Relaxed structures from a DFT study of the gas-phase silylation AlH(CH3)2 + Si2Cl6 → AlH(SiCl3)(CH3) + SiCl3CH3

They can include metastable forms and fragments. Learned potentials proposed many of the starting structures.

A free molecule (1 Al, 1 C, 3 Cl, 4 H and 1 Si atoms, singlet), relaxed in ωB97X-D3(BJ):
10
pbc="F F F"
Al -0.524 -0.175 -0.825
C -0.109 1.72 -0.872
H -0.513 2.24 -1.755
H -0.506 2.219 0.03
H 0.984 1.875 -0.849
Cl 0.973 -3.335 0.605
Si 0.329 -1.445 1.075
Cl -1.146 -1.65 2.496
Cl 1.904 -0.497 1.992
H -1.392 -0.952 -1.897

A free molecule (1 C, 3 Cl, 3 H and 1 Si atoms, singlet), relaxed in ωB97X-D3(BJ):
8
pbc="F F F"
C -0.418 0.515 -0.812
H 0.267 1.309 -1.146
H -1.375 0.97 -0.516
H -0.594 -0.179 -1.647
Si 0.315 -0.388 0.612
Cl -0.935 -1.862 1.25
Cl 2.087 -1.242 0.089
Cl 0.654 0.877 2.17

The products' complex (1 Al, 2 C, 6 Cl, 7 H and 2 Si atoms, singlet), relaxed in ωB97X-D3(BJ):
18
pbc="F F F"
Al 0.698 0.919 -0.738
C 1.039 2.832 -0.853
H 0.26 3.363 -1.425
H 1.107 3.295 0.145
H 2.003 3.017 -1.357
C -1.171 -2.202 0.127
H -1.709 -3.141 -0.077
H -0.387 -2.072 -0.633
H -0.707 -2.265 1.122
H 0.146 0.021 -1.927
Cl 2.604 -2.188 0.293
Si 2.046 -0.299 0.907
Cl 3.794 0.696 1.339
Cl 1.102 -0.58 2.727
Si -2.368 -0.822 0.071
Cl -3.831 -1.01 1.456
Cl -1.426 0.986 0.571
Cl -3.2 -0.55 -1.748
